Relaxed crystal structures

Sr3Al5P (P-62m), relaxed in r2SCAN:
{"group": "P-62m", "cell": {"a": 7.18, "c": 5.038}, "sites": [["Sr", "3f", 0.4065, 0, 0], ["Al", "2d", "1/3", "2/3", 0.5], ["Al", "3g", 0.7701, 0, 0.5], ["P", "1a", 0, 0, 0]]}

Sr3Al5P (Amm2), relaxed in r2SCAN:
{"group": "Amm2", "cell": {"a": 4.444, "b": 4.495, "c": 47.607}, "sites": [["Sr", "2b", 0.5, 0, 0], ["P", "2a", 0, 0, 0.0435], ["Sr", "2b", 0.5, 0, 0.5672], ["Al", "2a", 0, 0, 0.093], ["Al", "2b", 0.5, 0, 0.1249], ["Al", "2a", 0, 0, 0.6247], ["Al", "2b", 0.5, 0, 0.657], ["Sr", "2a", 0, 0, 0.183], ["Al", "2b", 0.5, 0, 0.7124], ["Al", "2b", 0.5, 0, 0.2395], ["Sr", "2a", 0, 0, 0.7673], ["Al", "2b", 0.5, 0, 0.295], ["Al", "2b", 0.5, 0, 0.823], ["Sr", "2a", 0, 0, 0.3505], ["Al", "2b", 0.5, 0, 0.8787], ["Al", "2b", 0.5, 0, 0.4061], ["Sr", "2a", 0, 0, 0.9342], ["P", "2b", 0.5, 0, 0.456]]}

Sr3Al5P (Pmmn), relaxed in r2SCAN:
{"group": "Pmmn", "origin": 2, "cell": {"a": 4.177, "b": 4.635, "c": 23.167}, "sites": [["Al", "2b", 0.25, 0.75, 0.0035], ["Al", "2a", 0.25, 0.25, 0.0672], ["Sr", "2a", 0.25, 0.25, 0.8794], ["Al", "2a", 0.25, 0.25, 0.1818], ["Al", "2b", 0.25, 0.75, 0.2374], ["Sr", "2b", 0.25, 0.75, 0.7012], ["Al", "2b", 0.25, 0.75, 0.3504], ["P", "2a", 0.25, 0.25, 0.5862], ["Sr", "2a", 0.25, 0.25, 0.448]]}

Sr3Al4P2 (P-4m2), no spin, relaxed in r2SCAN:
{"group": "P-4m2", "cell": {"a": 4.389, "c": 11.927}, "sites": [["Sr", "1a", 0, 0, 0], ["P", "2g", 0, 0.5, 0.1761], ["Sr", "2g", 0, 0.5, 0.7317], ["Al", "2g", 0, 0.5, 0.3739], ["Al", "1c", 0.5, 0.5, 0.5], ["Al", "1d", 0, 0, 0.5]]}

Sr3Al5P (Pmmn), relaxed in r2SCAN:
{"group": "Pmmn", "origin": 2, "cell": {"a": 4.426, "b": 4.464, "c": 94.101}, "sites": [["Al", "2b", 0.25, 0.75, 0.0001], ["Al", "2a", 0.25, 0.25, 0.0159], ["Sr", "2a", 0.25, 0.25, 0.9702], ["Al", "2a", 0.25, 0.25, 0.0437], ["Al", "2b", 0.25, 0.75, 0.0596], ["Al", "2b", 0.25, 0.75, 0.9402], ["Al", "2a", 0.25, 0.25, 0.9244], ["Sr", "2a", 0.25, 0.25, 0.0895], ["Al", "2a", 0.25, 0.25, 0.8966], ["Al", "2b", 0.25, 0.75, 0.1194], ["Al", "2b", 0.25, 0.75, 0.8808], ["Al", "2a", 0.25, 0.25, 0.1353], ["Sr", "2a", 0.25, 0.25, 0.8508], ["Al", "2a", 0.25, 0.25, 0.1631], ["Al", "2b", 0.25, 0.75, 0.1791], ["Al", "2b", 0.25, 0.75, 0.8208], ["Al", "2a", 0.25, 0.25, 0.8045], ["Sr", "2a", 0.25, 0.25, 0.2085], ["Al", "2a", 0.25, 0.25, 0.7765], ["Al", "2b", 0.25, 0.75, 0.7627], ["Sr", "2b", 0.25, 0.75, 0.2514], ["Al", "2b", 0.25, 0.75, 0.7346], ["Al", "2a", 0.25, 0.25, 0.7203], ["Sr", "2a", 0.25, 0.25, 0.2935], ["Al", "2a", 0.25, 0.25, 0.6922], ["Al", "2b", 0.25, 0.75, 0.6783], ["Sr", "2b", 0.25, 0.75, 0.3362], ["P", "2b", 0.25, 0.75, 0.653], ["Sr", "2a", 0.25, 0.25, 0.3693], ["P", "2b", 0.25, 0.75, 0.3926], ["Sr", "2b", 0.25, 0.75, 0.5993], ["Sr", "2b", 0.25, 0.75, 0.4254], ["P", "2b", 0.25, 0.75, 0.5666], ["Sr", "2a", 0.25, 0.25, 0.4565], ["P", "2b", 0.25, 0.75, 0.4796], ["Sr", "2b", 0.25, 0.75, 0.5123]]}

Sr3Al5P (Imm2), relaxed in r2SCAN:
{"group": "Imm2", "cell": {"a": 13.302, "b": 7.962, "c": 8.575}, "sites": [["P", "4d", 0, 0.229, 0.158], ["Al", "8e", 0.3252, 0.181, 0.0917], ["Al", "4d", 0, 0.3286, 0.7364], ["Al", "8e", 0.3349, 0.3217, 0.7864], ["Sr", "2a", 0, 0, 0.4994], ["Sr", "4c", 0.3504, 0, 0.5032], ["Sr", "2b", 0, 0.5, 0.3864], ["Sr", "4c", 0.3633, 0.5, 0.4196]]}

NaSr2Al5P (Imm2), no spin, relaxed in r2SCAN:
{"group": "Imm2", "cell": {"a": 13.611, "b": 8.145, "c": 7.683}, "sites": [["P", "4d", 0, 0.2426, 0.158], ["Al", "8e", 0.328, 0.1811, 0.1435], ["Al", "4d", 0, 0.3225, 0.8357], ["Al", "8e", 0.3431, 0.3246, 0.8179], ["Sr", "2a", 0, 0, 0.5582], ["Sr", "4c", 0.3305, 0, 0.5486], ["Sr", "2b", 0, 0.5, 0.4404], ["Na", "4c", 0.3551, 0.5, 0.4553]]}

Sr3Al5P (Pmmn), relaxed in r2SCAN:
{"group": "Pmmn", "origin": 2, "cell": {"a": 4.407, "b": 4.425, "c": 46.87}, "sites": [["Al", "2b", 0.25, 0.75, 0.0001], ["Al", "2a", 0.25, 0.25, 0.0322], ["Sr", "2a", 0.25, 0.25, 0.9399], ["Al", "2a", 0.25, 0.25, 0.0879], ["Al", "2b", 0.25, 0.75, 0.12], ["Al", "2b", 0.25, 0.75, 0.8797], ["Al", "2a", 0.25, 0.25, 0.8477], ["Sr", "2a", 0.25, 0.25, 0.1803], ["Al", "2a", 0.25, 0.25, 0.7917], ["Al", "2b", 0.25, 0.75, 0.2405], ["Al", "2b", 0.25, 0.75, 0.7596], ["Al", "2a", 0.25, 0.25, 0.2746], ["Sr", "2a", 0.25, 0.25, 0.7036], ["Sr", "2a", 0.25, 0.25, 0.3505], ["P", "2a", 0.25, 0.25, 0.6348], ["Sr", "2b", 0.25, 0.75, 0.4123], ["P", "2a", 0.25, 0.25, 0.4589], ["Sr", "2a", 0.25, 0.25, 0.5249]]}

Sr3Al5P (Cmcm), relaxed in r2SCAN:
{"group": "Cmcm", "cell": {"a": 4.331, "b": 49.813, "c": 4.423}, "sites": [["Al", "4c", 0, 0.0129, 0.25], ["Sr", "4c", 0, 0.4573, 0.25], ["Al", "4c", 0, 0.0661, 0.25], ["Al", "4c", 0, 0.9021, 0.25], ["Al", "4c", 0, 0.5986, 0.25], ["Al", "4c", 0, 0.3694, 0.25], ["Sr", "4c", 0, 0.1577, 0.25], ["Sr", "4c", 0, 0.2785, 0.25], ["P", "4c", 0, 0.2157, 0.25]]}

Sr3P2 (I41/amd), no spin, relaxed in r2SCAN:
{"group": "I4_1/amd", "origin": 1, "cell": {"a": 6.123, "c": 38.593}, "sites": [["P", "4a", 0, 0, 0], ["P", "4b", 0, 0, 0.5], ["P", "8e", 0, 0, 0.1617], ["Sr", "8e", 0, 0, 0.083], ["Sr", "8e", 0, 0, 0.2411], ["Sr", "8e", 0, 0, 0.4255]]}

Sr3Al5P (Amm2), relaxed in r2SCAN:
{"group": "Amm2", "cell": {"a": 4.441, "b": 4.434, "c": 47.161}, "sites": [["Sr", "2b", 0.5, 0, 0], ["P", "2a", 0, 0, 0.0437], ["Sr", "2b", 0.5, 0, 0.5677], ["Al", "2a", 0, 0, 0.0938], ["Al", "2b", 0.5, 0, 0.1258], ["Al", "2a", 0, 0, 0.6259], ["Al", "2b", 0.5, 0, 0.6583], ["Sr", "2a", 0, 0, 0.1845], ["Al", "2b", 0.5, 0, 0.7143], ["Al", "2b", 0.5, 0, 0.2407], ["Sr", "2a", 0, 0, 0.771], ["Al", "2b", 0.5, 0, 0.2966], ["Al", "2a", 0, 0, 0.3291], ["Al", "2b", 0.5, 0, 0.8291], ["Al", "2a", 0, 0, 0.8629], ["Sr", "2b", 0.5, 0, 0.3848], ["Sr", "2a", 0, 0, 0.9383], ["P", "2b", 0.5, 0, 0.4528]]}

Sr2Al5 (Cmcm), no spin, relaxed in r2SCAN:
{"group": "Cmcm", "cell": {"a": 4.527, "b": 34.914, "c": 4.535}, "sites": [["Al", "4c", 0, 0.019, 0.25], ["Sr", "4c", 0, 0.4435, 0.25], ["Al", "4c", 0, 0.0946, 0.25], ["Al", "4c", 0, 0.8688, 0.25], ["Sr", "4c", 0, 0.6719, 0.25], ["Al", "4c", 0, 0.7933, 0.25], ["Al", "4c", 0, 0.2499, 0.25]]}

Sr3Al5P (P21/m), relaxed in r2SCAN:
{"group": "P2_1/m", "cell": {"a": 8.63, "b": 4.519, "c": 23.672, "beta": 94.41}, "sites": [["Sr", "2e", 0.0181, 0.25, 0.0863], ["Sr", "2e", 0.0177, 0.25, 0.4306], ["Sr", "2e", 0.1975, 0.25, 0.6924], ["Sr", "2e", 0.3908, 0.25, 0.5436], ["Sr", "2e", 0.5182, 0.25, 0.0883], ["Sr", "2e", 0.6732, 0.25, 0.6703], ["Al", "2e", 0.0606, 0.25, 0.2756], ["Al", "2e", 0.2184, 0.25, 0.8604], ["Al", "2e", 0.2483, 0.25, 0.9728], ["Al", "2e", 0.2843, 0.25, 0.2035], ["Al", "2e", 0.4645, 0.25, 0.7962], ["Al", "2e", 0.5551, 0.25, 0.2651], ["Al", "2e", 0.7238, 0.25, 0.8624], ["Al", "2e", 0.7394, 0.25, 0.9742], ["Al", "2e", 0.803, 0.25, 0.2019], ["Al", "2e", 0.9504, 0.25, 0.7932], ["P", "2e", 0.6125, 0.25, 0.3656], ["P", "2e", 0.7694, 0.25, 0.5313]]}
